Relaxed structures: Mn3Zn on amorphous HfO2

The learned potential PET-MAD made the oxide and the electrode by melting and quenching. DFT then relaxed the atoms toward forces of 0.1 eV/Å.

A periodic stack of oxide and electrode (Hf42Mn71O84Zn24), relaxed in r2SCAN:
221
Lattice="10.5 0 0 0 10.5 0 0 0 26.1701" pbc="T T T"
Hf 1.309 1.467 0.233
Hf 10.319 8.777 0.44
Hf 7.802 1.421 0.579
O 9.774 2.271 0.593
O 7.889 5.274 0.623
O 5.796 2.218 0.8
O 1.204 10.11 1.118
O 8.904 10.211 1.108
O 0.132 4.767 1.281
O 8.963 7.592 1.328
O 6.338 10.328 1.498
O 6.596 7.372 1.671
O 1.006 7.666 1.725
O 3.81 9.457 1.726
O 2.632 5.492 1.803
O 5.633 4.709 1.906
O 1.302 2.241 2.12
O 7.844 2.901 2.13
Hf 7.823 8.968 2.315
Hf 9.885 3.173 2.539
Hf 7.295 5.658 2.611
O 3.953 1.464 2.825
Hf 5.54 2.91 2.849
Hf 1.033 5.841 2.838
Hf 2.118 9.023 2.769
Hf 5.039 10.274 3.19
O 9.244 5.069 3.422
O 1.5 0.124 3.781
Hf 2.29 2.306 3.846
O 1.128 4.012 3.835
O 6.302 1.349 3.922
O 6.559 9.197 3.918
O 9.213 9.373 3.861
O 9.389 1.879 4.008
O 1.462 7.436 4.232
O 4.019 3.449 4.253
O 6.757 4.099 4.306
O 7.598 6.874 4.254
O 3.799 9.05 4.308
Hf 10.356 0.326 4.943
Hf 7.587 2.221 5.212
O 4.727 6.118 5.346
Hf 8.711 5.549 5.399
Hf 7.864 8.882 5.426
O 1.13 1.918 5.548
O 8.327 0.388 5.893
O 0.232 5.522 5.938
Hf 4.4 7.928 5.886
O 8.981 3.565 6.027
Hf 4.712 4.24 5.973
O 9.179 7.454 6.087
Hf 0.847 7.475 6.24
O 0.368 9.471 6.364
O 6.058 2.713 6.486
O 6.149 8.71 6.471
Hf 0.703 3.623 6.623
O 2.769 3.916 6.595
O 2.731 7.637 6.913
Zn 3.341 0.845 7.487
Zn 8.323 3.948 8.008
Zn 8.903 7.572 8.095
Zn 9.337 1.346 8.239
Zn 5.907 1.849 8.275
Zn 6.795 9.313 8.277
Mn 0.348 9.561 8.334
Zn 6.985 5.971 8.381
Mn 2.697 3.642 8.515
Zn 4.471 5.586 8.645
Mn 2.54 7.463 8.876
Mn 1.354 1.781 9.045
Mn 2.115 10.168 9.272
Mn 10.424 3.517 9.357
Mn 9.615 5.614 9.443
Mn 0.553 7.476 9.399
Mn 4.705 10.453 9.417
Zn 5.059 7.883 9.485
Mn 9.083 9.509 9.57
Mn 2.068 5.329 9.729
Mn 3.571 1.766 9.786
Mn 7.517 0.608 9.9
Mn 6.302 4.011 9.88
Mn 8.127 2.803 10.172
Mn 7.621 7.65 10.241
Mn 10.073 1.02 10.501
Mn 4.12 4 10.509
Mn 5.75 1.774 10.844
Mn 5.953 5.879 10.786
Mn 3.023 8.899 10.777
Mn 6.419 9.534 10.771
Mn 1.598 3.159 10.943
Mn 3.605 6.394 10.964
Mn 0.592 9.373 11.036
Mn 8.23 5.293 11.189
Mn 0.285 5.311 11.29
Mn 9.599 7.481 11.32
Mn 2.058 0.833 11.371
Mn 9.858 3.1 11.683
Mn 4.23 0.046 11.817
Mn 1.52 7.271 11.779
Mn 8.589 9.585 11.848
Mn 3.731 2.596 12.019
Mn 8.048 1.51 12.136
Mn 6.421 3.572 12.168
Zn 4.987 8.148 12.212
Mn 2.481 4.848 12.285
Mn 7.312 7.267 12.399
Mn 0.063 0.651 12.577
Mn 6.575 10.042 13.024
Zn 5.324 5.609 13.089
Mn 5.503 1.526 13.188
Mn 1.402 2.482 13.222
Zn 2.168 9.42 13.193
Mn 9.255 6.327 13.261
Mn 8.127 4.155 13.397
Mn 10.273 8.745 13.432
Mn 0.279 4.418 13.467
Mn 1.015 6.627 13.693
Zn 3.362 7.142 13.685
Mn 3.117 1.139 13.781
Mn 9.491 2.421 13.949
Mn 4.005 3.472 14.048
Mn 8.809 0.076 14.058
Mn 8.058 8.348 14.19
Mn 4.636 9.897 14.32
Mn 7.259 1.823 14.39
Mn 5.819 7.893 14.577
Mn 2.249 4.612 14.707
Mn 7.526 5.91 14.74
Mn 6.043 3.841 14.863
Mn 0.693 0.411 15.008
Mn 4.735 1.591 15.383
Mn 10.102 5.186 15.366
Mn 4.771 6.023 15.398
Mn 9.839 7.326 15.437
Mn 1.347 8.332 15.43
Mn 6.913 10.231 15.419
Mn 2.301 2.36 15.501
Mn 0.183 2.775 15.653
Mn 2.668 10.379 15.667
Mn 2.37 6.291 15.86
Mn 9.494 9.569 15.905
Zn 8.306 3.683 16.012
Mn 9.017 1.204 16.073
Zn 3.816 8.181 16.174
Zn 7.436 7.904 16.541
Zn 4.06 3.949 16.555
Zn 6.656 1.969 16.837
Zn 4.989 10.17 16.94
Zn 6.454 5.305 16.985
Zn 1.524 4.251 17.163
Zn 3.411 1.634 17.533
Zn 0.591 6.684 17.504
Zn 7.576 10.153 17.815
O 7.157 5.517 18.76
O 3.061 2.057 19.415
O 0.528 6.621 19.476
Hf 7.198 7.303 19.677
O 6.893 10.127 19.765
O 5.296 7.614 19.876
O 8.887 8.446 19.918
O 9.452 4.2 19.977
O 7.701 1.988 20.059
O 0.107 10.411 20.139
O 5.433 3.296 20.169
Hf 7.519 4.019 20.173
O 2.229 8.933 20.155
Hf 2.081 0.496 20.273
Hf 0.684 4.827 20.393
O 4.194 10.469 20.37
Hf 0.301 8.334 20.468
Hf 5.813 1.264 20.644
Hf 8.614 0.099 20.826
O 2.811 5.178 20.819
Hf 3.528 3.313 20.922
Hf 4.124 8.602 21.016
O 1.332 2.82 21.118
O 7.37 6.087 21.239
O 4.407 1.974 22.146
O 7.559 3.8 22.191
O 0.618 5.777 22.227
O 1.983 0.447 22.259
O 6.926 0.887 22.276
O 9.521 1.401 22.267
O 8.366 9.322 22.315
O 0.383 8.418 22.465
O 2.952 7.842 22.642
O 4.752 5.974 22.689
O 5.199 9.075 22.656
Hf 2.656 5.706 22.818
Hf 0.719 2.105 22.986
O 2.773 3.66 23.14
Hf 6.7 5.491 23.076
Hf 7.995 2.295 23.489
O 6.812 7.481 23.649
Hf 6.974 9.672 23.638
Hf 1.823 9.418 23.693
Hf 10.072 7.025 23.821
O 9.815 3.248 23.863
O 5.898 3.553 24.021
Hf 4.252 2.421 24.188
Hf 4.677 7.597 24.152
O 8.501 5.694 24.311
O 0.851 0.623 24.516
O 5.391 0.754 24.5
O 7.955 0.646 24.797
O 3.098 6.282 24.754
O 0.855 8.234 24.949
O 3.454 9.17 24.898
O 0.504 5.708 25.002
O 8.883 8.287 25.004
O 5.795 5.982 25.234
O 7.816 3.133 25.446
O 1.293 3.311 25.509
O 5.954 8.777 25.468
Hf 9.659 4.248 25.649
O 3.231 1.299 25.771
O 3.998 3.883 25.765
Hf 7.408 7.131 25.854
Hf 6.061 4.138 26.118
Hf 2.326 4.968 26.09
Hf 4.654 10.32 26.124

A periodic stack of oxide and electrode (Hf42Mn71O84Zn24), relaxed in r2SCAN:
221
Lattice="10.5 0 0 0 10.5 0 0 0 25.7003" pbc="T T T"
Hf 8.099 5.419 0.034
O 6.11 4.891 0.05
O 9.639 0.175 0.187
O 6.771 0.801 0.165
O 3.965 3.472 0.172
O 1.38 5.953 0.324
Hf 2.921 1.734 0.371
Hf 6.194 2.801 0.778
O 8.174 3.425 0.858
O 4.126 8.532 1.01
Hf 5.594 6.837 1.147
Hf 5.317 10.206 1.062
O 3.722 6.089 1.24
O 1.472 8.44 1.226
O 9.677 5.371 1.309
O 6.831 8.826 1.266
O 9.465 8.167 1.411
Hf 10.285 3.488 1.639
O 4.654 1.609 1.748
O 2.253 0.296 1.79
O 1.94 2.917 1.839
Hf 0.048 9.943 1.816
O 7.394 6.105 1.968
Hf 0.425 6.765 2.106
O 5.469 4.177 2.292
Hf 3.465 4.379 2.279
O 10.325 1.529 2.487
O 6.922 2.094 2.794
Hf 7.888 8.035 2.88
O 8.73 10.037 2.877
O 0.853 4.794 3.091
O 5.665 7.414 3.147
Hf 3.08 9.065 3.073
O 5.074 10.019 3.053
O 2.013 7.263 3.36
Hf 1.887 1.501 3.531
Hf 7.099 4.405 3.489
O 8.993 3.509 3.742
Hf 8.574 1.324 3.788
O 9.546 7.09 3.781
O 0.995 9.838 3.78
O 3.484 2.792 3.891
Hf 5.164 1.413 3.984
O 3.658 5.3 4.005
O 3.254 0.274 4.398
O 7.271 5.961 4.715
O 5.89 3.549 4.817
O 7.498 8.569 4.793
O 0.743 2.243 4.944
Hf 0.281 4.115 4.904
O 3.695 8.262 4.938
O 6.906 0.923 5.002
Hf 2.548 6.62 5.22
Hf 5.651 7.503 5.204
O 9.31 0.39 5.471
Hf 4.124 3.914 5.672
O 2.012 4.663 5.818
Hf 8.824 6.881 5.769
O 0.841 7.586 5.817
Hf 0.366 9.547 5.759
O 4.413 1.776 6.094
O 4.514 5.953 6.12
O 5.539 9.441 6.206
O 9.798 5.192 6.258
Hf 7.575 10.014 6.305
O 9.206 8.69 6.729
Hf 3.812 0.019 6.795
O 1.758 10.428 6.799
O 7.039 7.254 6.861
Zn 0.558 5.361 7.925
Mn 4.91 5.822 7.987
Mn 5.928 8.45 7.98
Zn 6.392 3.733 8.166
Mn 6.729 6.267 8.504
Zn 2.276 3.508 8.58
Zn 1.415 7.67 8.643
Mn 1.214 0.163 8.729
Zn 9.126 8.499 8.828
Zn 8.786 4.825 9.009
Mn 3.954 7.848 9.178
Zn 3.377 1.503 9.31
Mn 3.087 5.788 9.289
Zn 7.47 10.371 9.274
Zn 4.993 10.21 9.423
Zn 0.167 2.756 9.641
Zn 8.156 2.326 9.694
Mn 4.446 4.081 9.755
Mn 2.604 9.623 9.862
Mn 6.368 8.149 10.004
Mn 9.789 0.441 10.19
Mn 1.031 5.047 10.214
Mn 10.069 6.766 10.447
Mn 6.772 4.349 10.515
Mn 0.44 9.15 10.467
Zn 5.651 1.972 10.646
Mn 5.299 6.161 10.639
Mn 7.816 6.515 10.693
Mn 2.025 7.306 11.009
Mn 1.452 1.104 11.147
Mn 2.928 3.11 11.122
Mn 8.582 8.855 11.233
Mn 4.206 8.237 11.289
Mn 9.359 4.517 11.384
Mn 3.136 5.416 11.518
Mn 3.835 0.427 11.664
Mn 6.032 9.982 11.672
Mn 7.903 0.566 11.779
Mn 9.675 2.237 11.965
Mn 7.505 2.956 12.142
Mn 2.113 9.405 12.168
Mn 5.105 4.122 12.28
Mn 6.594 7.853 12.365
Mn 0.129 8.004 12.427
Mn 1.168 3.495 12.469
Mn 0.821 5.66 12.485
Mn 7.182 5.369 12.586
Mn 10.293 10.468 12.553
Mn 4.858 6.466 12.945
Mn 8.923 6.765 12.908
Mn 3.5 2.245 13.004
Mn 5.86 1.541 13.174
Mn 2.501 7.321 13.289
Zn 4.279 9.212 13.509
Mn 8.549 9.179 13.513
Mn 2.003 0.585 13.605
Mn 9.388 4.248 13.571
Mn 8.336 1.161 13.933
Mn 0.181 1.993 13.986
Zn 2.988 4.886 14.029
Mn 6.533 10.035 13.984
Mn 7.158 3.369 14.18
Mn 0.656 8.908 14.299
Mn 5.808 5.143 14.534
Mn 0.278 6.432 14.511
Mn 6.842 7.506 14.506
Mn 4.824 3.089 14.628
Mn 0.629 4.195 15.026
Mn 4.31 7.069 14.978
Mn 2.402 2.623 15.058
Mn 8.241 5.48 15.063
Mn 9.854 10.459 15.234
Zn 4.121 0.649 15.266
Mn 8.988 7.716 15.322
Mn 6.543 1.557 15.525
Mn 8.957 2.883 15.49
Mn 2.759 8.83 15.47
Mn 1.507 0.331 15.703
Mn 2.11 6.767 15.778
Mn 5.305 8.928 15.77
Mn 7.759 9.585 15.836
Mn 4.342 5.203 16.283
Mn 6.232 6.442 16.462
Mn 0.421 2.315 16.64
Zn 6.685 3.931 16.647
Zn 0.491 8.583 16.71
Zn 10.259 5.829 16.834
Zn 4.458 2.726 17.031
Zn 8.59 0.986 17.087
Zn 2.158 4.232 17.085
Mn 2.277 1.489 17.23
Mn 6.878 8.245 17.267
Zn 4.034 7.482 17.407
Zn 5.823 0.205 17.542
Zn 9.006 3.307 17.929
O 9.933 6.074 18.756
O 7.497 4.088 18.916
O 2.355 0.896 19.001
Hf 7.844 6.125 19.053
O 7.285 8.151 19.129
Hf 0.851 2.231 19.515
O 5.249 10.257 19.549
O 1.411 4.107 19.844
O 9.556 1.988 20.201
O 4.197 2.847 20.21
Hf 5.932 3.995 20.32
O 6.266 5.878 20.298
Hf 3.799 0.826 20.386
Hf 0.485 5.883 20.498
Hf 6.611 9.182 20.707
O 8.579 9.979 20.856
O 8.951 5.82 20.991
O 2.583 6.022 21.062
O 2.675 9.658 21.253
O 1.974 1.959 21.405
O 0.605 7.758 21.443
O 7.325 3.197 21.508
Hf 2.788 3.926 21.52
Hf 8.378 1.379 21.682
O 6.468 0.551 21.759
O 4.936 8.093 21.891
O 4.72 4.42 22.082
Hf 2.835 7.777 22.072
O 7.646 8.036 22.136
O 0.464 4.715 22.223
Hf 9.608 8.848 22.234
O 4.109 1.002 22.548
Hf 8.59 4.587 22.487
O 0.134 0.151 22.73
Hf 2.284 0.246 22.962
O 9.311 2.712 23.025
O 6.893 5.376 23.324
Hf 6.201 7.35 23.362
O 2.726 3.977 23.602
O 8.202 0.474 23.695
Hf 5.83 0.764 23.722
O 1.977 6.632 23.679
O 2.65 8.963 23.849
Hf 4.812 4.443 24.111
O 9.429 8.472 24.135
Hf 0.983 4.952 24.203
O 9.432 5.317 24.221
Hf 10.064 1.411 24.342
O 5.945 2.72 24.305
O 6.202 9.281 24.264
O 4.546 6.61 24.48
O 1.601 1.186 24.638
O 4.216 0.509 25.132
O 7.244 7.215 25.223
Hf 8.076 9.337 25.259
O 0.237 3.193 25.401
Hf 2.698 7.438 25.457

A periodic stack of oxide and electrode (Hf42Mn71O84Zn24), relaxed in r2SCAN:
221
Lattice="10.5 0 0 0 10.5 0 0 0 26.0324" pbc="T T T"
Hf 0.682 4.112 0.076
Hf 0.963 0.548 0.242
O 0.359 9.128 0.407
O 9.132 0.687 0.501
Hf 4.584 5.768 0.487
O 2.902 7.497 0.468
Hf 7.591 3.852 0.606
O 7.105 9.281 0.717
O 6.781 5.646 0.776
O 9 7.45 0.846
Hf 3.684 2.863 1.025
O 5.289 1.329 1.099
Hf 0.957 7.484 1.437
O 9.622 3.618 1.626
O 5.199 7.368 1.61
O 1.731 3.531 1.759
Hf 7.208 7.425 1.841
O 2.283 10.125 1.795
Hf 3.952 8.981 1.864
O 4.199 4.629 2.073
O 0.519 1.234 2.155
O 7.25 2.669 2.158
Hf 9.014 1.529 2.403
O 0.392 6.006 2.795
O 7.561 0.303 3.045
O 3.926 2.252 3.002
O 2.683 7.747 2.96
Hf 5.861 1.445 3.127
O 0.218 8.611 3.174
Hf 0.506 3.958 3.422
O 4.685 10.107 3.387
O 7.482 5.947 3.532
Hf 1.159 10.385 3.535
O 6.791 8.392 3.576
O 9.176 2.857 4.034
Hf 4.095 3.989 4.062
O 9.758 0.35 4.222
O 2.257 4.808 4.304
O 6.05 3.223 4.472
O 4.757 5.808 4.491
Hf 10.153 7.011 4.504
Hf 2.856 6.77 4.63
O 1.116 2.311 4.764
Hf 7.843 4.403 4.817
O 9.81 5.048 4.94
Hf 7.873 9.776 4.862
O 2.491 0.027 5.126
Hf 6.284 7.068 5.087
O 6.197 0.745 5.162
O 8.627 7.952 5.282
Hf 4.56 9.888 5.422
O 4.237 7.935 5.472
O 1.229 7.304 5.576
Hf 9.636 1.813 5.801
O 3.84 3.081 5.92
O 6.373 8.914 6.147
O 6.945 5.531 6.175
Hf 2.375 1.732 6.399
O 7.934 2.837 6.396
O 8.784 0.127 6.482
Hf 5.747 2.344 6.609
O 4.336 0.838 6.811
O 0.513 2.064 7.209
Zn 2.194 9.539 8.127
Zn 6.375 8.817 8.173
Zn 5.551 5.292 8.343
Zn 8.848 10.076 8.362
Mn 4.308 0.362 8.669
Zn 8.011 2.549 8.668
Zn 3.24 3.755 8.751
Zn 4.049 7.841 8.807
Mn 0.28 1.533 9.035
Zn 8.25 7.167 9.038
Zn 10.116 5.369 9.196
Mn 5.458 2.724 9.366
Mn 6.516 0.641 9.5
Mn 2.709 1.467 9.595
Zn 1.681 7.275 9.723
Zn 7.706 4.904 9.775
Mn 0.907 10.213 10.072
Mn 3.606 5.699 10.266
Mn 5.973 6.982 10.252
Mn 7.575 9.199 10.309
Mn 9.047 0.891 10.392
Mn 5.35 9.346 10.422
Mn 3.079 9.763 10.475
Mn 5.376 4.369 10.626
Mn 1.528 4.599 10.576
Zn 9.981 8.152 10.592
Mn 9.452 3.238 10.809
Mn 4.731 1.157 11.047
Mn 0.812 2.022 11.098
Mn 7.2 2.487 11.063
Mn 3.241 3.055 11.223
Mn 3.91 7.517 11.367
Zn 9.799 5.57 11.709
Mn 7.857 7.176 11.822
Mn 6.713 0.445 11.922
Mn 1.82 8.593 12.041
Mn 0.176 10.194 12.029
Mn 2.649 0.923 12.239
Mn 7.447 4.439 12.205
Mn 1.615 6.451 12.238
Mn 6.111 8.295 12.344
Mn 8.515 9.505 12.35
Mn 3.473 5.077 12.467
Mn 5.742 5.977 12.527
Mn 9.058 1.346 12.586
Mn 4.066 9.663 12.591
Mn 5.196 3.395 12.661
Mn 1.091 3.873 12.658
Mn 10.108 7.846 13.132
Mn 9.389 3.594 13.385
Mn 5.043 1.133 13.479
Mn 0.82 1.584 13.518
Mn 7.101 2.362 13.52
Mn 3.695 7.353 13.643
Mn 2.954 3.023 13.731
Mn 8.288 6.082 13.77
Mn 1.736 9.602 13.963
Mn 10.383 5.488 14.153
Mn 7.893 8.401 14.179
Mn 7.295 0.236 14.281
Mn 9.943 10.068 14.286
Mn 6.832 4.462 14.416
Mn 2.16 5.4 14.421
Mn 4.59 5.036 14.462
Mn 5.219 9.173 14.473
Mn 6.093 6.962 14.57
Mn 1.257 7.41 14.607
Mn 3.236 0.636 14.695
Mn 9.162 1.796 14.812
Mn 5.064 2.707 15.121
Mn 0.801 3.217 15.194
Mn 9.538 7.646 15.46
Mn 3.263 8.873 15.613
Mn 0.918 0.994 15.691
Mn 8.79 3.99 15.774
Mn 5.183 0.36 15.984
Mn 7.17 2.294 15.965
Mn 2.748 2.377 16.09
Mn 3.087 4.547 16.104
Mn 8.245 6 16.139
Mn 4.573 6.917 16.098
Mn 8.92 10.066 16.1
Mn 6.942 8.961 16.209
Zn 0.795 9.123 16.455
Zn 0.398 5.319 16.582
Zn 5.695 4.636 16.749
Zn 2.259 6.929 16.99
Mn 6.514 6.994 17.011
Zn 9.555 1.938 17.176
Zn 2.819 0.175 17.302
Zn 4.815 2.247 17.598
Zn 7.123 0.458 17.682
Zn 4.864 8.976 17.665
Zn 8.669 8.067 17.794
Zn 7.753 3.927 18.046
O 1.655 7.037 19.297
O 1.936 0.027 19.393
O 7.929 0.731 19.567
O 4.451 2.077 19.627
Hf 2.317 5.175 19.592
O 4.21 5.25 19.62
Hf 5.569 6.64 19.633
O 4.719 8.523 19.6
O 9.389 8.404 19.668
O 7.323 3.343 19.923
O 1.56 3.286 20.018
Hf 1.101 8.771 20.099
Hf 2.634 1.576 20.359
Hf 6.26 1.651 20.405
O 7.195 5.905 20.712
O 9.729 4.765 20.862
Hf 8.413 9.791 20.852
Hf 9.152 6.737 21.048
O 6.321 10.267 21.222
Hf 4.554 9.19 21.486
O 5.05 7.138 21.611
O 2.441 8.976 21.576
O 10.267 10.045 21.582
Hf 7.819 4.117 21.711
O 2.147 5.133 21.692
O 0.321 7.545 21.68
O 3.836 0.71 21.816
O 7.83 8.148 21.877
Hf 0.609 3.697 21.963
O 1.631 1.941 22.237
O 6.597 2.468 22.226
O 9.286 2.824 22.678
O 8.646 5.909 22.903
Hf 6.521 6.958 23.029
Hf 0.808 8.988 23.13
O 6.408 4.861 23.152
O 3.736 3.421 23.431
O 5.164 8.773 23.449
Hf 3.059 1.385 23.63
Hf 2.72 5.349 23.676
O 2.114 7.304 23.754
Hf 5.653 3.165 23.944
O 0.932 4.442 23.861
O 4.988 1.221 24.226
O 9.93 8.04 24.212
O 2.403 9.965 24.176
O 10.373 0.041 24.352
Hf 9.079 1.656 24.364
O 7.767 10.486 24.365
O 4.528 6.377 24.504
Hf 3.616 8.313 24.663
O 7.446 7.454 24.758
Hf 9.135 6.336 24.884
O 7.278 2.373 25.184
O 9.018 4.366 25.308
O 0.21 2.299 25.356
Hf 6.103 0.23 25.631
Hf 8.887 9.237 25.616
O 2.664 1.676 25.724
O 2.815 4.641 25.739
O 5.304 3.801 25.909
O 0.438 6.112 26.027
O 4.497 9.549 26.029

A periodic stack of oxide and electrode (Hf42Mn71O84Zn24), relaxed in r2SCAN:
221
Lattice="10.5 0 0 0 10.5 0 0 0 25.4626" pbc="T T T"
Hf 3.168 9.304 0.048
Hf 5.516 1.942 0.128
Hf 8.069 4.862 0.221
Hf 8.656 8.787 0.279
Hf 5.554 6.977 0.419
O 4.634 0.224 0.565
O 1.862 0.232 0.792
O 6.819 8.696 1.043
O 1.22 5.128 1.071
O 9.736 7.25 1.127
O 4.659 3.428 1.188
O 1.829 7.931 1.287
O 6.798 1.341 1.537
O 4.368 8.404 1.526
O 3.793 5.882 1.588
O 6.85 5.643 1.7
O 0.057 1.919 1.768
O 9.084 4.216 1.763
O 9.58 9.59 1.947
O 2.401 2.959 2.024
Hf 8.665 0.867 2.183
Hf 5.584 9.995 2.381
Hf 0.565 3.864 2.485
Hf 2.12 0.921 2.781
Hf 3.897 4.175 2.931
Hf 0.047 8.044 2.905
O 3.987 0.613 2.997
Hf 3.363 7.409 3.008
Hf 7.949 4.981 3.39
O 7.415 10.164 3.366
O 9.219 6.649 3.643
O 1.541 9.586 3.597
O 1.54 6.907 3.79
O 6.837 3.465 3.924
O 9.324 1.263 3.987
O 2.043 4.423 3.979
O 4.768 8.71 3.985
O 4.363 5.952 4.05
O 9.76 3.977 4.167
O 4.352 3.035 4.471
O 1.509 1.813 4.618
O 9.762 8.864 4.766
O 7.07 6.085 4.969
Hf 8.233 0.014 5.286
O 6.139 0.53 5.402
Hf 10.095 2.482 5.521
Hf 8.62 7.295 5.539
Hf 6.116 2.549 5.562
Hf 1.507 5.791 5.589
Hf 1.344 9.6 5.707
Hf 2.821 2.996 5.84
Hf 5.203 5.834 5.943
Hf 4.984 9.469 5.944
O 3.162 10.261 5.929
O 7.281 8.792 5.967
O 8.113 2.051 6.086
O 10.27 0.432 6.226
O 2.034 7.728 6.166
O 0.949 3.782 6.348
O 3.316 4.968 6.27
O 10.162 6.258 6.276
O 6.122 4.216 6.694
O 4.926 7.58 6.743
O 4.338 2.146 6.79
Mn 7.692 9.01 7.882
Mn 9.935 10.361 7.979
Mn 10.421 6.866 8.078
Mn 1.885 7.648 8.075
Zn 8.248 2.263 8.266
Zn 10.122 3.884 8.394
Mn 4.704 2.468 8.542
Zn 7.819 6.482 8.509
Mn 6.202 4.068 8.609
Mn 5.169 7.936 8.678
Zn 3.466 9.864 8.674
Mn 5.948 10.125 8.858
Mn 1.005 9.439 8.958
Mn 1.538 5.365 9.066
Mn 10.468 1.494 9.381
Mn 3.724 4.589 9.353
Mn 8.207 0.026 9.491
Mn 9.283 8.33 9.534
Mn 1.91 3.104 9.677
Mn 3.264 6.938 9.74
Mn 5.826 5.956 9.856
Mn 6.616 1.675 10.044
Mn 1.933 0.823 10.101
Mn 7.849 4.182 10.111
Mn 9.87 5.799 10.072
Mn 7.001 8.473 10.13
Mn 4.144 1.38 10.171
Mn 0.833 7.509 10.518
Mn 5.355 3.549 10.719
Mn 10.321 10.015 10.849
Mn 10.471 3.669 10.866
Mn 8.099 6.544 11.03
Zn 2.659 9.092 11.02
Mn 5.275 9.943 11.033
Mn 9.011 1.759 11.053
Mn 1.795 5.255 11.157
Mn 4.834 7.671 11.332
Mn 4.112 5.348 11.442
Mn 3.117 3.137 11.557
Mn 7.565 10.448 11.723
Mn 0.942 1.687 11.961
Mn 7.208 2.892 12.022
Mn 6.501 5.303 12.02
Mn 9.189 8.405 11.997
Mn 5.339 1.696 12.265
Zn 3.222 0.569 12.365
Mn 8.792 4.632 12.364
Mn 10.488 6.271 12.364
Mn 2.502 6.978 12.379
Mn 6.78 8.133 12.386
Mn 0.795 8.646 12.938
Mn 9.794 0.232 12.962
Mn 0.892 3.97 12.961
Mn 9.359 2.692 13.106
Mn 5.135 3.788 13.24
Mn 5.073 6.473 13.322
Zn 3.674 8.817 13.416
Mn 2.915 4.968 13.462
Mn 5.819 10.227 13.478
Mn 8.001 6.616 13.574
Mn 2.957 2.631 13.701
Mn 8.072 9.379 13.819
Mn 7.369 1.4 13.862
Zn 1.702 0.196 14.233
Mn 7.075 3.784 14.238
Mn 9.928 7.454 14.274
Mn 5.921 8.247 14.465
Mn 0.645 2.372 14.573
Mn 1.389 6.272 14.568
Zn 9.695 4.912 14.689
Mn 5.349 1.962 14.787
Mn 9.314 1.026 15.018
Mn 3.748 6.786 15.064
Mn 10.186 9.407 15.137
Mn 4.081 4.433 15.308
Mn 1.901 8.379 15.33
Mn 1.67 4.074 15.486
Zn 6.481 5.928 15.451
Zn 4.068 9.976 15.565
Zn 8.04 7.97 15.891
Zn 6.656 10.292 15.864
Zn 2.975 1.929 16.042
Zn 7.55 2.032 16.475
Zn 9.776 3.075 16.464
Zn 0.75 0.65 16.586
Zn 6.012 3.78 16.729
Mn 2.534 5.906 16.748
Zn 0.219 7.336 16.767
Zn 5.504 8.244 16.895
Zn 8.805 10.226 17.074
Zn 5.09 1.296 17.221
Mn 2.989 7.911 17.19
Zn 4.894 5.964 17.355
Mn 3.544 3.854 17.477
Zn 1.17 3.699 17.991
O 1.558 0.577 18.324
O 10.459 7.704 18.688
Hf 8.42 3.448 19.008
O 2.919 8.693 19.023
O 4.639 0.597 19.098
Hf 0.965 9.358 19.257
O 4.141 3.258 19.364
Hf 2.924 1.574 19.455
O 10.245 2.739 19.535
O 8.84 5.442 19.505
O 6.806 8.346 19.69
O 7.608 1.8 19.798
O 6.599 4.23 19.825
Hf 4.806 8.927 19.791
Hf 3.574 5.207 19.887
O 9.676 10.244 19.995
O 4.937 6.723 20.06
O 1.686 5.546 20.187
Hf 7.014 6.268 20.202
Hf 10.477 6.492 20.321
Hf 5.782 2.321 20.412
O 1.67 0.381 20.86
Hf 7.981 9.524 20.989
Hf 10.267 1.524 21.102
O 8.693 7.547 21.109
O 0.962 8.257 21.111
O 6.085 10.349 21.17
O 3.929 1.739 21.38
O 4.18 4.583 21.725
O 3.925 8.944 21.674
O 1.304 2.845 21.979
O 9.246 3.067 22.108
O 8.759 0.539 22.25
O 6.465 2.841 22.237
O 10.09 5.718 22.186
O 6.914 5.785 22.198
Hf 2.043 9.333 22.401
O 7.289 8.707 22.884
Hf 2.79 1.883 22.996
Hf 5.507 4.482 23.07
Hf 8.546 6.879 23.074
Hf 5.474 9.703 23.07
Hf 0.219 4.082 23.276
O 1.034 0.517 23.401
Hf 8.005 2.011 23.379
O 3.502 0.017 23.655
O 6.349 0.821 23.982
O 4.177 2.971 24.098
O 1.8 5.402 24.093
O 1.961 8.291 24.14
O 9.782 8.083 24.163
O 9.582 2.792 24.549
O 9.599 5.466 24.534
O 4.841 8.326 24.484
O 1.679 2.852 24.647
O 6.936 3.478 24.729
O 4.706 5.494 24.67
O 7.342 6.661 24.819
Hf 0.377 1.272 25.208
Hf 0.786 6.85 25.228
O 9.022 0.34 25.365
Hf 3.003 4.375 25.438
